Relaxed surfaces of GeAs7V8Si8 (P4mm)

Miller indices refer to the conventional cell with roughly a = 6.8 Å, c = 7.5 Å. A slab's termination, or an adsorbate's site, needn't be the most stable one. Unless it was free, the lattice is the bulk crystal's, which may come from another functional.

A (001) slab (14 As, 2 Ge, 16 Si and 16 V atoms), relaxed in r2SCAN with the first 16 atoms held:
48
Lattice="6.7709 0 0 0 6.7709 0 0 0 27.7775" pbc="T T F"
V 0 0 12.005
V 3.385 0 12.04
V 0 3.385 12.04
V 3.385 3.385 12.057
As 1.67 1.67 13.044
As 5.101 1.67 13.044
As 1.67 5.101 13.044
As 5.101 5.101 13.044
Ge 0 0 14.734
As 3.385 0 14.739
As 0 3.385 14.739
As 3.385 3.385 14.737
V 1.707 1.707 15.728
V 5.064 1.707 15.728
V 1.707 5.064 15.728
V 5.064 5.064 15.728
As 3.385 3.385 7.238
As 3.385 0 7.258
As 0 3.385 7.258
Ge 0 0 7.663
V 1.726 1.726 8.292
V 5.045 1.726 8.292
V 1.726 5.045 8.292
V 5.045 5.045 8.292
Si 1.698 0 10.144
Si 5.072 0 10.144
Si 0 1.698 10.144
Si 0 5.072 10.144
Si 3.385 1.695 10.169
Si 1.695 3.385 10.169
Si 5.076 3.385 10.169
Si 3.385 5.076 10.169
Si 1.693 0 17.593
Si 5.078 0 17.593
Si 0 1.693 17.593
Si 3.385 1.694 17.611
Si 1.694 3.385 17.611
Si 5.077 3.385 17.611
Si 0 5.078 17.593
Si 3.385 5.077 17.611
V 0 0 19.459
V 3.385 0 19.47
V 0 3.385 19.47
V 3.385 3.385 19.477
As 1.691 1.691 20.451
As 5.08 1.691 20.451
As 1.691 5.08 20.451
As 5.08 5.08 20.451
